Relaxed point defects in IrIn (C2/m)

Each is one defect in a periodic cell, named by the atoms that it adds and removes. Nearby atoms may have rearranged, and its site needn't be the most stable one. Unless it was free, the lattice is the bulk crystal's, which may come from another functional.

One In vacancy (In29Ir30), relaxed in r2SCAN:
59
Lattice="2.4597 6.6769 6.2358 -2.4597 6.6769 -6.2358 -13.1241 0 -0.0081" pbc="T T T"
In -5.067 6.677 -5.321
In -8.37 6.662 -4.672
Ir -13.405 6.695 -4.452
Ir -9.491 8.875 -3.469
Ir -9.485 4.462 -3.444
Ir -2.782 6.642 -3.43
In -4.483 4.465 -3.136
In -4.492 8.872 -3.132
In -11.243 6.539 -2.902
Ir -6.072 6.666 -2.749
Ir -12.7 8.867 -2.747
Ir -8.805 6.665 -1.771
Ir -2.161 8.853 -1.763
Ir -8.8 2.242 -1.748
In -0.664 2.341 -1.663
Ir -2.19 4.557 -1.714
Ir -0.68 6.661 -1.673
Ir -8.788 11.118 -1.711
In -7.236 8.886 -1.557
In -0.695 11.124 -1.573
In -7.219 4.452 -1.544
In -3.932 11.146 -0.956
In -3.922 2.197 -0.939
In -10.492 4.383 -0.884
In -3.931 6.716 -0.905
In -10.467 8.922 -0.918
Ir -13.164 4.639 -0.161
Ir -13.131 8.777 -0.092
Ir -6.564 2.209 -0.001
Ir -6.571 6.673 0.01
Ir -6.583 11.128 0.008
In -9.156 2.144 0.944
In -2.667 4.426 0.915
In -9.187 6.652 0.904
In -2.624 8.92 0.893
In -9.208 11.174 1.014
In -12.501 2.263 1.383
In -12.424 11.108 1.415
In -12.453 6.665 1.522
In -5.9 4.44 1.581
In -5.881 8.914 1.564
Ir -4.346 2.22 1.712
Ir -10.926 4.432 1.729
Ir -4.351 6.675 1.731
Ir -10.918 8.872 1.698
Ir -4.304 11.128 1.691
Ir -0.497 4.409 2.675
Ir -0.452 8.95 2.705
Ir -7.051 6.673 2.764
In -8.631 4.439 3.117
In -2.027 6.68 3.088
In -8.636 8.954 3.06
Ir -3.629 4.441 3.501
Ir -10.174 6.711 3.507
Ir -3.614 8.911 3.483
Ir 0.279 6.709 4.492
In -4.79 6.681 4.658
In -8.027 6.676 5.348
Ir 2.441 6.692 6.216
